Relaxed surfaces of Li6Mg (R-3)

Miller indices refer to the conventional cell with roughly a = 12.7 Å, c = 3.0 Å. A slab's termination, or an adsorbate's site, needn't be the most stable one. Unless it was free, the lattice is the bulk crystal's, which may come from another functional.

A (11-20) slab with Li4 beyond the crystal's formula (28 Li and 4 Mg atoms), relaxed in r2SCAN:
32
Lattice="3.0173 0 0 -1.0058 14.9513 0 0 0 30.0263" pbc="T T F"
Li 1.301 6.202 7.501
Li -0.032 3.403 8.102
Li 1.593 0.656 8.888
Li -0.045 8.444 9.238
Li 0.327 12.686 9.819
Li 2.602 5.578 9.978
Li 1.31 2.787 10.74
Li 1.84 10.329 11.133
Mg 3.004 0.006 11.511
Mg 1.196 7.503 11.909
Li 0.066 4.77 12.741
Li 0.592 12.482 12.707
Li 1.876 2.012 13.53
Li -0.103 9.667 13.679
Li -0.375 14.475 14.542
Li 2.451 6.939 14.615
Li 1.572 11.75 15.411
Li 1.381 4.214 15.484
Li 1.109 9.022 16.347
Li 0.135 1.726 16.497
Li 0.413 6.207 17.32
Li 0.94 13.919 17.285
Mg -0.19 11.186 18.117
Mg 2.025 3.732 18.516
Li 2.183 8.36 18.894
Li 0.702 0.951 19.287
Li 1.421 13.111 20.048
Li 0.679 6.003 20.207
Li 1.051 10.246 20.788
Li 0.419 3.081 21.138
Li 2.044 0.334 21.924
Li -0.295 12.487 22.525

A (11-20) slab with Li8 beyond the crystal's formula (32 Li and 4 Mg atoms), relaxed in r2SCAN:
36
Lattice="3.0173 0 0 -1.0058 14.9513 0 0 0 31.9157" pbc="T T F"
Li 1.297 12.436 7.273
Li 0.136 9.717 8.138
Li 2.066 6.926 9.062
Li 0.129 14.662 9.064
Li 0.829 4.133 9.936
Li 2.123 11.9 9.863
Li 1.303 9.159 10.786
Li -0.05 1.598 11.063
Li 0.278 6.401 11.704
Li 1.143 13.871 11.788
Mg 1.988 3.818 12.748
Mg 0.049 11.206 12.656
Li 1.951 8.511 13.565
Li 0.992 1.061 13.687
Li 0.806 5.895 14.584
Li 1.911 13.362 14.563
Li 1.179 10.674 15.415
Li 0.139 3.167 15.494
Li -0.139 8.047 16.421
Li 1.838 0.54 16.5
Li 2.212 5.318 17.331
Li 0.1 12.803 17.353
Li 2.025 10.153 18.228
Li 1.066 2.702 18.35
Mg 1.03 7.396 19.168
Mg 2.969 0.008 19.26
Li 0.868 12.294 20.128
Li -0.278 4.812 20.212
Li 0.05 9.616 20.852
Li 1.714 2.055 21.13
Li 2.188 7.08 21.98
Li -0.111 14.265 22.053
Li 0.951 4.288 22.854
Li 1.882 11.503 22.852
Li 2.881 1.497 23.778
Li 0.714 13.729 24.643

A (11-20) slab with Li10 beyond the crystal's formula (16 Li and 1 Mg atoms), relaxed in r2SCAN:
17
Lattice="3.0173 0 0 1.0058 7.4757 0 0 0 29.0949" pbc="T T F"
Li 3.126 6.581 7.277
Li 2.031 3.715 8.012
Li 0.762 1.116 9.059
Li 1.125 5.836 9.862
Li 3.009 3.235 10.843
Li 1.942 0.519 11.743
Li 2.182 5.372 12.681
Li 1.137 2.67 13.606
Mg 0 0 14.547
Li 2.886 4.806 15.489
Li 1.841 2.104 16.414
Li 2.081 6.957 17.352
Li 1.014 4.241 18.252
Li 2.898 1.64 19.232
Li 3.261 6.359 20.036
Li 1.992 3.76 21.083
Li 0.898 0.894 21.818

A (11-20) slab with Li4Mg beyond the crystal's formula (10 Li and 2 Mg atoms), relaxed in r2SCAN:
12
Lattice="3.0173 0 0 1.0058 7.4757 0 0 0 24.5102" pbc="T T F"
Li 2.503 5.779 7.233
Li 1.533 2.727 7.922
Mg 0.114 0.222 9.12
Li 3.233 4.824 9.775
Li 1.836 2.273 10.907
Li 2.309 6.871 11.749
Li 0.708 4.343 12.761
Li 3.192 1.465 13.603
Li 2.802 6.389 14.735
Mg 1.898 3.516 15.39
Li 0.479 1.011 16.588
Li 3.531 5.435 17.278

A (11-20) slab (24 Li and 4 Mg atoms), relaxed in r2SCAN:
28
Lattice="3.0173 0 0 -1.0058 14.9513 0 0 0 28.1996" pbc="T T F"
Li 0.245 14.68 7.29
Li 1.797 11.997 8.018
Li 1.219 9.186 8.98
Li 0.468 2.047 9.094
Li 0.501 6.199 9.788
Li 1.436 14.17 9.852
Mg 0.062 11.421 10.688
Mg 2.135 3.799 11.131
Li 2.248 8.512 11.525
Li 0.987 1.091 11.858
Li 0.842 5.992 12.725
Li 1.821 13.373 12.725
Li 1.066 10.575 13.446
Li 0.43 3.205 13.752
Li -0.43 8.009 14.447
Li 1.952 0.639 14.753
Li 2.175 5.222 15.474
Li 0.19 12.792 15.475
Li 2.03 10.122 16.342
Li 0.77 2.701 16.675
Mg 0.883 7.414 17.069
Mg 1.949 14.744 17.512
Li 0.576 11.995 18.348
Li 2.516 5.014 18.411
Li -0.468 9.166 19.106
Li 1.798 2.028 19.219
Li 0.214 14.168 20.182
Li 1.767 11.485 20.91

A (11-20) slab with Li10 beyond the crystal's formula (22 Li and 2 Mg atoms), relaxed in r2SCAN:
24
Lattice="6.0346 0 0 1.0058 7.4757 0 0 0 25.4416" pbc="T T F"
Li 5.498 5.024 7.319
Li 5.166 2.025 8.146
Li 2.15 2.541 8.059
Li 2.108 6.803 8.71
Li 5.061 7.076 9.339
Li 3.86 4.316 9.866
Li 0.762 4.348 9.98
Li 0.276 1.539 10.738
Li 3.208 1.739 10.912
Li 3.143 6.419 11.758
Li 6.176 6.417 11.916
Mg 5.038 3.685 12.656
Mg 2.003 3.791 12.785
Li 0.864 1.058 13.526
Li 3.898 1.057 13.684
Li 3.833 5.737 14.529
Li 6.764 5.936 14.704
Li 6.278 3.128 15.462
Li 3.18 3.159 15.576
Li 1.979 0.4 16.103
Li 4.933 0.672 16.732
Li 1.875 5.451 17.296
Li 4.89 4.935 17.382
Li 1.542 2.451 18.123

A (11-20) slab with Li22 beyond the crystal's formula (34 Li and 2 Mg atoms), relaxed in r2SCAN:
36
Lattice="6.0346 0 0 1.0058 7.4757 0 0 0 32.811" pbc="T T F"
Li 5.438 1.783 8.22
Li 3.096 6.77 8.945
Li 6.111 6.242 9.073
Li 2.07 3.563 9.644
Li 5.025 3.81 10.296
Li 3.839 1.063 10.731
Li 0.737 1.098 10.871
Li 1.072 5.754 11.718
Li 3.984 5.975 11.782
Li 3.048 3.18 12.667
Li 6.103 3.169 12.86
Li 4.894 0.492 13.537
Li 1.866 0.572 13.66
Li 2.148 5.355 14.512
Li 5.16 5.356 14.527
Li 4.173 2.635 15.466
Li 1.158 2.694 15.561
Mg 6.029 0.011 16.374
Mg 4.029 7.464 16.437
Li 2.865 4.782 17.25
Li 5.884 4.84 17.345
Li 1.875 2.12 18.299
Li 4.898 2.12 18.284
Li 2.157 6.903 19.151
Li 5.164 6.984 19.274
Li 3.955 4.307 19.951
Li 0.975 4.295 20.144
Li 6.073 1.501 21.029
Li 2.951 1.722 21.093
Li 3.286 6.377 21.94
Li 6.218 6.413 22.08
Li 5.033 3.665 22.515
Li 1.953 3.913 23.167
Li 3.947 1.234 23.738
Li 0.928 0.706 23.866
Li 4.619 5.693 24.591

A (14-50) slab (30 Li and 5 Mg atoms), relaxed in r2SCAN+rVV10:
35
Lattice="3.015 0 0 1.005 19.756 0 0 0 24.1212" pbc="T T F"
Li 1.453 2.664 7.176
Li 2.429 5.557 7.178
Li 2.702 8.503 7.153
Li 0.889 11.317 7.167
Li 1.913 14.188 7.217
Li 2.713 17.095 7.295
Mg 0.06 0.008 7.668
Li 3.207 4.137 9.496
Mg 1.065 7.064 9.466
Li 2.06 9.946 9.53
Li 3.122 12.798 9.523
Li 0.895 15.602 9.617
Li 1.81 1.506 9.904
Li 2.319 18.317 9.908
Li 2.245 5.566 11.835
Li 2.9 8.448 11.898
Li 0.727 11.353 11.894
Mg 2.01 14.111 12.061
Li 0.115 0.018 12.223
Li 3.293 16.87 12.227
Li 0.77 2.901 12.287
Li 1.205 6.961 14.217
Li 1.701 9.905 14.213
Li 3.125 12.621 14.504
Li 2.823 4.33 14.625
Li 0.898 15.425 14.599
Li 1.96 18.277 14.591
Mg 1.95 1.403 14.655
Mg 2.955 8.458 16.453
Li 1.307 11.128 16.826
Li 0.586 2.91 16.943
Li 1.562 5.802 16.945
Li 2.107 14.034 16.904
Li 3.131 16.906 16.954
Li 1.318 19.72 16.968

A (14-50) slab (48 Li and 8 Mg atoms), relaxed in r2SCAN+rVV10:
56
Lattice="3.015 0 0 1.005 19.756 0 0 0 31.4537" pbc="T T F"
Li 1.247 2.67 7.178
Li 2.32 5.533 7.198
Li 2.71 8.443 7.191
Li 0.969 11.22 7.202
Li 2.076 14.063 7.248
Li 2.53 17.032 7.176
Mg 3.94 19.71 7.55
Li 2.996 4.16 9.539
Mg 1.029 7.035 9.521
Li 0.812 15.57 9.505
Li 2.165 9.884 9.58
Li 3.269 12.697 9.582
Li 1.714 1.46 9.774
Li 2.225 18.283 9.799
Li 2.146 5.608 11.95
Li 2.954 8.449 11.994
Li 0.934 11.3 12.019
Mg 2.037 14.149 11.959
Li 0.055 0.027 12.122
Li 0.773 2.865 12.138
Li 3.317 16.897 12.118
Li 1.231 7.047 14.429
Li 3.089 12.728 14.449
Li 3.123 4.266 14.528
Li 1.908 9.89 14.482
Li 0.923 15.493 14.511
Li 1.96 18.331 14.523
Mg 1.954 1.454 14.565
Li 1.902 5.612 16.926
Mg 3.071 8.424 16.889
Li 1.055 11.303 16.931
Li 2.092 14.141 16.943
Li 0.779 2.831 17.024
Li 2.941 16.906 17.005
Li 1.107 19.744 16.972
Li 1.237 7.013 19.316
Li 1.955 9.851 19.332
Li 2.713 12.737 19.336
Li 2.081 18.333 19.434
Li 2.071 1.429 19.459
Li 2.879 4.27 19.504
Mg 0.978 15.485 19.495
Li 3.311 8.418 21.68
Li 0.79 11.351 21.655
Mg 0.981 2.843 21.933
Li 2.029 5.718 21.915
Li 2.203 14.064 21.949
Li 2.761 16.937 21.872
Li 3.865 19.75 21.873
Mg 2.09 9.924 23.903
Li 0.939 15.57 24.205
Li 2.315 1.435 24.263
Li 2.705 4.345 24.256
Li 0.763 7.208 24.276
Li 3.5 12.602 24.277
Li 2.046 18.414 24.251

A (21-31) slab (30 Li and 5 Mg atoms), relaxed in r2SCAN+rVV10:
35
Lattice="7.5344 0 0 3.1639 7.8681 0 0 0 24.376" pbc="T T F"
Li 6.736 3.282 7.217
Li 5.975 6.746 7.222
Li 8.703 5.589 7.31
Li 3.937 4.594 7.448
Mg 3.189 7.753 7.435
Li 4.801 1.117 7.486
Li 1.97 2.217 7.453
Li 6.349 5.007 9.622
Li 2.411 0.479 9.691
Mg 7.138 1.728 9.739
Li 8.351 7.246 9.726
Li 4.329 2.872 9.806
Li 9.091 4.014 9.763
Li 3.574 6.191 9.91
Li 4.75 1.131 12.116
Li 1.976 2.269 12.05
Li 5.95 6.685 12.148
Li 7.51 0.124 12.228
Mg 6.73 3.404 12.188
Li 3.95 4.539 12.326
Li 8.711 5.678 12.26
Li 2.351 0.618 14.466
Li 4.369 2.794 14.613
Li 1.597 3.937 14.57
Mg 6.322 5.08 14.637
Li 8.273 7.431 14.65
Li 3.515 6.33 14.685
Li 7.111 1.801 14.754
Li 1.989 2.215 16.928
Li 3.956 4.591 16.923
Li 8.659 5.691 16.89
Mg 5.901 6.924 16.941
Li 4.757 1.219 17.066
Li 7.485 0.063 17.154
Li 6.724 3.527 17.159

A (11-20) slab (18 Li and 3 Mg atoms), relaxed in r2SCAN+rVV10:
21
Lattice="3.015 0 0 1.005 7.467 0 0 0 32.7915" pbc="T T F"
Li 1.041 4.71 7.214
Li 0.522 1.644 7.924
Li 3.079 6.582 9.118
Mg 2.19 3.739 9.766
Li 0.849 1.171 10.822
Li 1.089 5.837 11.739
Li 3.104 3.244 12.645
Li 1.951 0.524 13.566
Li 2.202 5.353 14.56
Li 1.132 2.667 15.429
Mg 0 0 16.396
Li 2.888 4.8 17.363
Li 1.818 2.114 18.232
Li 2.069 6.943 19.225
Li 0.916 4.223 20.146
Li 2.931 1.63 21.052
Li 3.171 6.296 21.969
Mg 1.83 3.728 23.026
Li 0.941 0.885 23.673
Li 3.498 5.823 24.868
Li 2.979 2.757 25.578

A (4-3-11) slab (30 Li and 5 Mg atoms), relaxed in r2SCAN+rVV10 with the first 13 atoms held:
35
Lattice="7.7328 0 0 2.299 8.7018 0 0 0 24.6276" pbc="T T F"
Mg 5.382 5.844 10.464
Li 2.315 7.269 10.683
Li 4.648 0.103 10.977
Li 1.476 1.79 11.487
Li 6.205 3.145 11.604
Li 3.033 4.831 12.114
Li 7.664 6.368 12.408
Mg 4.598 7.792 12.627
Li 6.966 0.515 12.846
Li 3.864 2.052 13.14
Li 8.425 3.738 13.651
Li 5.421 5.093 13.767
Li 2.249 6.78 14.277
Li 5.403 6.773 7.259
Li 2.317 8.28 7.297
Li 4.606 1.089 7.73
Li 1.412 2.532 7.94
Mg 6.186 3.834 8.367
Li 3.073 5.319 8.504
Li 7.802 6.812 8.862
Li 4.551 8.595 9.365
Li 6.971 1.212 9.575
Li 3.782 2.884 9.986
Li 8.467 4.353 10.274
Li 6.89 8.365 14.539
Mg 1.509 1.045 14.738
Li 6.135 2.427 15.007
Li 3.153 3.953 15.307
Li 7.627 5.757 15.769
Li 4.605 7.039 15.957
Li 6.995 0.042 16.583
Mg 8.439 3.03 16.823
Li 3.62 1.443 16.901
Li 5.488 4.182 17.292
Li 2.321 5.542 17.58

A (32-51) slab (36 Li and 6 Mg atoms), relaxed in r2SCAN+rVV10 with the first 16 atoms held:
42
Lattice="7.5344 0 0 2.7618 9.8803 0 0 0 25.6077" pbc="T T F"
Li 9.103 6.837 10.625
Li 4.314 5.959 11.071
Li 7.095 4.857 11.367
Mg 2.36 3.675 11.55
Li 5.159 2.493 11.733
Li 0.405 1.391 12.029
Li 3.15 0.512 12.475
Li 8.701 9.096 12.581
Li 3.912 8.218 13.027
Li 6.693 7.116 13.323
Mg 1.957 5.934 13.506
Li 4.756 4.752 13.689
Li 7.537 3.65 13.985
Li 2.748 2.772 14.431
Li 5.537 1.475 14.536
Li 0.748 0.597 14.983
Li 4.851 1.591 7.262
Li 0.729 0.722 7.381
Li 8.914 8.178 7.749
Mg 5.981 8.891 7.905
Li 3.951 6.708 8.216
Li 1.962 4.361 8.591
Li 6.846 5.927 8.555
Li 4.748 3.798 9.294
Li 7.406 2.567 9.486
Mg 2.792 1.47 9.593
Li 5.551 0.255 9.764
Li 3.567 9.085 9.999
Li 6.321 8.08 10.642
Li 6.257 9.439 15.211
Mg 9.067 8.159 15.492
Li 4.412 7.013 15.715
Li 7.166 5.856 15.977
Li 5.128 3.587 16.332
Li 2.511 4.972 16.26
Li 7.881 3.002 17.068
Mg 5.924 0.666 17.298
Li 3.067 1.695 17.31
Li 3.783 9.111 17.623
Li 6.708 8.289 17.711
Li 9.295 6.864 18.272
Li 5.025 5.691 18.362

A (5-2-31) slab (72 Li and 12 Mg atoms), relaxed in r2SCAN+rVV10:
84
Lattice="10.259 0 0 4.0566 14.5125 0 0 0 26.0541" pbc="T T F"
Mg 10.286 0.44 7.521
Li 10.813 10.554 7.503
Li 8.789 3.151 7.557
Li 8.835 13.334 7.829
Li 2.916 1.709 7.915
Li 6.963 5.991 7.893
Li 5.079 8.938 7.875
Li 1.43 4.711 8.132
Li 3.429 11.96 8.315
Li 7.421 0.377 8.394
Li 9.786 7.553 8.437
Li 7.825 10.564 8.636
Li 5.671 3.319 8.673
Mg 4.055 6.236 9.062
Mg 6.098 13.483 9.159
Li 12.685 9.023 9.413
Li 10.765 2.235 9.664
Li 10.925 12.259 9.787
Li 9.005 4.927 9.916
Li 7.04 7.944 9.949
Li 4.876 0.724 10.053
Li 5.387 10.768 10.321
Li 3.27 3.632 10.396
Li 13.633 14.015 10.435
Li 7.825 2.35 10.632
Li 11.688 6.482 10.588
Li 9.92 9.623 10.598
Mg 6.179 5.238 11.008
Mg 8.203 12.461 11.013
Li 4.492 8.13 11.362
Li 2.408 0.929 11.48
Li 12.974 11.175 11.541
Li 9.029 6.976 11.894
Li 11.039 14.229 11.879
Li 10.981 3.924 11.953
Li 7.431 9.787 12.22
Li 5.39 2.653 12.322
Li 5.437 12.885 12.312
Li 3.526 5.63 12.515
Li 9.901 1.378 12.692
Li 11.984 8.651 12.67
Mg 10.295 11.518 12.994
Mg 8.194 4.278 13.06
Li 6.506 7.145 13.384
Li 8.588 14.418 13.362
Li 4.705 10.166 13.54
Li 2.793 2.911 13.742
Li 13.1 13.142 13.732
Li 11.059 6.008 13.834
Li 7.509 11.872 14.101
Li 7.45 1.567 14.175
Li 9.461 8.819 14.16
Li 5.516 4.621 14.513
Li 1.766 0.354 14.574
Li 3.738 7.666 14.692
Mg 10.287 3.334 15.041
Mg 12.311 10.557 15.046
Li 10.664 13.446 15.422
Li 8.57 6.173 15.457
Li 6.802 9.314 15.466
Li 4.857 1.78 15.619
Li 2.843 5.027 15.733
Li 4.961 12.164 15.658
Li 9.557 0.559 16.001
Li 11.45 7.852 16.105
Li 9.485 10.869 16.138
Li 7.565 3.537 16.267
Li 7.725 13.56 16.39
Li 5.805 6.772 16.641
Mg 2.133 2.313 16.895
Mg 4.176 9.559 16.992
Li 10.664 5.231 17.418
Li 12.819 12.477 17.381
Li 8.704 8.243 17.617
Li 7.012 0.906 17.66
Li 4.802 3.836 17.739
Li 6.8 11.085 17.922
Li 5.315 14.087 18.14
Li 9.655 2.462 18.225
Li 3.152 6.858 18.179
Li 11.527 9.805 18.161
Mg 4.148 0.843 18.533
Li 9.701 12.645 18.497
Li 7.676 5.242 18.552

A (25-70) slab (36 Li and 6 Mg atoms), relaxed in r2SCAN+rVV10 with the first 16 atoms held:
42
Lattice="3.015 0 0 -1.005 26.9228 0 0 0 24.8146" pbc="T T F"
Li 2.145 6.054 10.481
Li 0.87 3.266 10.747
Li 0.135 0.454 10.991
Li 1.14 24.557 11.267
Mg 0 21.745 11.511
Li 1.875 18.934 11.755
Li 0.87 16.114 12.03
Li 0.135 13.302 12.274
Li 1.875 10.514 12.541
Li 1.14 7.702 12.785
Li 0.135 4.883 13.06
Mg 2.01 2.071 13.304
Li -0.135 26.182 13.548
Li 1.875 23.363 13.824
Li 1.14 20.551 14.068
Li -0.135 17.762 14.334
Li 0.427 13.114 7.406
Li 1.156 16.107 7.367
Li 2.354 10.149 7.609
Li -0.141 4.601 8.146
Mg 1.049 7.402 8.084
Li 2.021 1.692 8.532
Li -0.004 25.717 8.765
Li 1.749 22.916 9.026
Li 1.171 19.978 9.151
Li -0.05 17.32 9.638
Mg 2.075 14.5 9.722
Li 0.924 11.685 9.875
Li -0.208 8.942 10.273
Li 2.218 14.874 14.541
Li 1.086 12.131 14.939
Mg -0.065 9.316 15.093
Li 2.06 6.497 15.177
Li 0.839 3.838 15.664
Li 0.261 0.9 15.789
Li 1.009 25.022 16.05
Li -0.011 22.124 16.283
Mg 0.961 16.415 16.731
Li 2.151 19.215 16.669
Li -0.344 13.668 17.205
Li 0.854 7.71 17.447
Li 1.583 10.703 17.408

A (10-10) slab (24 Li and 4 Mg atoms), relaxed in r2SCAN+rVV10 with the first 12 atoms held:
28
Lattice="3.015 0 0 0 12.9333 0 0 0 28.7368" pbc="T T F"
Li 2.88 1.857 11.439
Li 1.14 4.61 11.956
Li 1.875 7.379 12.502
Li 2.88 10.164 13.019
Mg 1.005 0 13.564
Li 2.145 2.769 14.11
Li 0.135 5.554 14.627
Li 0.87 8.324 15.172
Li 2.145 11.076 15.69
Li 2.88 0.912 16.235
Li 0.87 3.698 16.752
Mg 2.01 6.467 17.298
Li 0.84 5.163 7.302
Li 1.651 8.122 7.714
Li 2.937 10.98 8.262
Li 0.857 1.033 8.68
Li 2.018 3.656 9.418
Mg 2.973 6.449 9.84
Li 1.151 9.23 10.329
Li 2.048 12.076 10.826
Li 0.143 9.229 17.95
Li 1.242 12.006 18.34
Li 1.815 1.944 18.85
Li 0.104 4.606 19.39
Li 0.919 7.356 20.023
Li 1.923 10.314 20.565
Mg 0.143 0.197 20.849
Li 1.599 2.878 21.512

A (10-10) slab (24 Li and 4 Mg atoms), relaxed in r2SCAN+rVV10 with the first 10 atoms held:
28
Lattice="3.015 0 0 0 12.9333 0 0 0 28.7087" pbc="T T F"
Li 1.875 0.912 11.956
Li 2.88 3.698 12.474
Mg 1.005 6.467 13.019
Li 2.145 9.236 13.564
Li 0.135 12.021 14.082
Li 0.87 1.857 14.627
Li 2.145 4.61 15.144
Li 2.88 7.379 15.69
Li 0.87 10.164 16.207
Mg 2.01 0 16.752
Li 1.495 1.392 7.242
Li 2.793 4.291 7.693
Li 0.927 7.202 8.282
Li 1.604 10.223 8.623
Mg 2.974 12.828 9.414
Li 1.121 2.683 9.774
Li 2.191 5.493 10.347
Li 2.826 8.353 10.803
Li 1.208 11.03 11.435
Li 0.055 2.822 17.302
Li 1.292 5.484 17.825
Li 1.841 8.387 18.316
Li 0.237 11.105 18.954
Li 0.699 1.007 19.306
Li 1.867 3.712 20.11
Mg 0.096 6.579 20.298
Li 1.459 9.291 21.044
Li 2.146 12.31 21.393

A (05-51) slab (36 Li and 6 Mg atoms), relaxed in r2SCAN+rVV10:
42
Lattice="9.0004 0 0 -0.292 8.9957 0 0 0 24.6712" pbc="T T F"
Li 6.032 0.426 7.121
Li 0.901 2.783 7.082
Li 4.937 6.035 7.498
Mg 8.638 8.873 8.045
Li 4.149 2.844 8.216
Li 8.187 5.709 8.263
Li 2.863 8.442 8.362
Li 7.457 2.469 8.891
Li 2.271 5.036 9.01
Li 6.291 7.781 9.474
Mg 1.653 1.743 9.711
Li 5.759 4.701 10.015
Li 4.981 1.081 10.255
Li 0.785 7.444 10.328
Li 0.121 4.15 10.744
Li 3.871 6.775 10.801
Li 8.227 0.634 11.171
Mg 3.406 3.451 11.44
Li 7.448 6.356 11.82
Li 2.816 0.239 12.023
Li 6.589 2.903 12.068
Li 1.828 5.791 12.604
Li 5.601 8.455 12.648
Li 0.968 2.338 12.852
Mg 5.011 5.243 13.231
Li 0.19 8.06 13.501
Li 4.545 1.919 13.87
Li 8.295 4.544 13.928
Li 7.632 1.25 14.343
Li 3.435 7.613 14.416
Li 2.658 3.993 14.656
Mg 6.764 6.951 14.96
Li 2.125 0.913 15.197
Li 6.145 3.658 15.661
Li 0.959 6.225 15.78
Li 5.554 0.252 16.309
Li 0.229 2.985 16.408
Li 4.268 5.85 16.456
Mg 8.487 8.817 16.626
Li 3.479 2.659 17.173
Li 2.384 8.268 17.55
Li 7.515 5.912 17.589

A (40-41) slab (36 Li and 6 Mg atoms), relaxed in r2SCAN+rVV10:
42
Lattice="8.4804 0 0 -1.3818 8.3671 0 0 0 26.1416" pbc="T T F"
Li 0.58 1.024 7.213
Li 2.178 8.301 7.255
Li 6.008 1.946 7.497
Mg 3.2 2.957 8.045
Li 0.304 3.989 8.23
Li 5.737 4.933 8.322
Li 2.975 5.918 8.958
Li 0.052 6.939 9.163
Li 5.668 7.913 9.173
Li 4.354 0.622 9.861
Mg 1.435 1.47 9.954
Li 7.062 2.359 10.136
Li 4.307 3.512 10.728
Li 1.463 4.346 10.883
Li 7.028 5.222 11.006
Li 4.367 6.473 11.52
Li 1.457 7.269 11.71
Mg 7.032 8.124 11.901
Li 5.696 0.971 12.517
Li 2.749 1.775 12.61
Li -0.085 2.678 12.767
Li 5.659 3.893 13.375
Li 2.826 4.796 13.532
Li -0.122 5.6 13.624
Mg 5.641 6.814 14.24
Li 2.736 7.669 14.431
Li 1.207 0.097 14.622
Li 7.027 1.349 15.136
Li 4.112 2.224 15.259
Li 1.267 3.059 15.414
Li 6.993 4.212 16.006
Mg 4.14 5.1 16.188
Li 1.221 5.949 16.28
Li 7.006 7.025 16.969
Li 4.141 7.999 16.979
Li 2.599 0.652 17.184
Li -0.162 1.638 17.82
Li 5.271 2.581 17.912
Mg 2.375 3.614 18.097
Li -0.433 4.625 18.645
Li 4.995 5.547 18.928
Li 2.015 6.637 18.886

A (40-41) slab (54 Li and 9 Mg atoms), relaxed in r2SCAN+rVV10:
63
Lattice="8.4804 0 0 -1.3818 8.3671 0 0 0 32.2969" pbc="T T F"
Li 2.333 8.112 7.144
Li 0.724 0.844 7.155
Li 6.144 1.8 7.454
Mg 3.305 2.768 7.958
Li 0.395 3.831 8.178
Li 5.846 4.807 8.299
Li 3.064 5.75 8.911
Li 0.15 6.813 9.141
Li 5.776 7.8 9.132
Li 4.416 0.469 9.766
Mg 1.497 1.371 9.92
Li 7.115 2.243 10.134
Li 4.356 3.361 10.657
Li 1.516 4.247 10.828
Li 7.093 5.113 11.016
Li 4.452 6.351 11.438
Li 1.549 7.177 11.672
Mg 7.112 8.037 11.896
Li 5.721 0.793 12.454
Li 2.812 1.646 12.593
Li -0.003 2.601 12.742
Li 5.693 3.712 13.341
Li 2.926 4.678 13.411
Li 0.003 5.53 13.604
Mg 5.698 6.642 14.182
Li 2.794 7.465 14.436
Li -0.091 8.351 14.641
Li 7.103 1.199 15.012
Li 4.166 2.007 15.297
Li 1.408 2.998 15.369
Li 7.103 4.105 15.901
Mg 4.193 4.942 16.148
Li 1.282 5.779 16.395
Li 6.978 6.886 16.928
Li 4.219 7.877 17
Li 2.664 0.318 17.284
Li -0.004 1.533 17.656
Li 5.592 2.419 17.861
Mg 2.687 3.242 18.114
Li -0.098 4.354 18.693
Li 5.459 5.206 18.886
Li 2.692 6.172 18.955
Li -0.092 7.283 19.555
Li 5.573 8.238 19.704
Li 4.047 0.724 19.843
Mg 1.273 1.847 20.401
Li 6.837 2.707 20.625
Li 3.934 3.533 20.859
Li 1.293 4.771 21.281
Li 6.87 5.637 21.469
Li 4.029 6.523 21.64
Li 1.271 7.641 22.163
Mg 8.271 0.146 22.377
Li 5.351 1.048 22.531
Li 2.61 2.084 23.164
Li -0.245 3.071 23.156
Li 5.322 4.134 23.386
Li 2.54 5.077 23.998
Li -0.49 6.053 24.119
Mg 5.081 7.116 24.339
Li 2.242 8.084 24.843
Li 0.563 0.673 25.141
Li 6.053 1.772 25.153

A (13-41) slab (30 Li and 5 Mg atoms), relaxed in r2SCAN+rVV10:
35
Lattice="7.7328 0 0 -2.299 8.7018 0 0 0 24.6439" pbc="T T F"
Li 5.184 3.998 7.257
Li 5.196 7.347 7.252
Li 5 0.54 7.579
Mg 2.707 5.721 8.058
Li 2.579 2.492 8.273
Li 0.274 7.626 8.658
Li 0.127 4.229 8.87
Li 0.088 0.92 9.26
Li 5.479 5.855 9.635
Li 5.432 2.544 9.847
Mg 3.207 7.843 10.106
Li 3.142 4.315 10.619
Li 3.17 0.948 10.824
Li 0.873 6.086 11.025
Li 0.813 2.75 11.468
Li -1.508 7.924 11.558
Li 6.223 4.417 12.068
Mg 6.217 1.039 12.322
Li 3.913 6.362 12.575
Li 3.911 2.856 13.086
Li 1.59 8.029 13.175
Li 1.531 4.694 13.619
Li 1.532 1.129 13.82
Li -0.739 6.464 14.025
Mg 6.929 2.936 14.538
Li 4.704 8.235 14.796
Li 4.657 4.924 15.009
Li 4.614 1.157 15.384
Li 2.276 6.551 15.774
Li 2.13 3.153 15.986
Li -0.176 8.288 16.371
Mg -0.304 5.058 16.585
Li -0.298 1.538 17.065
Li 4.94 3.432 17.392
Li 4.952 6.781 17.387
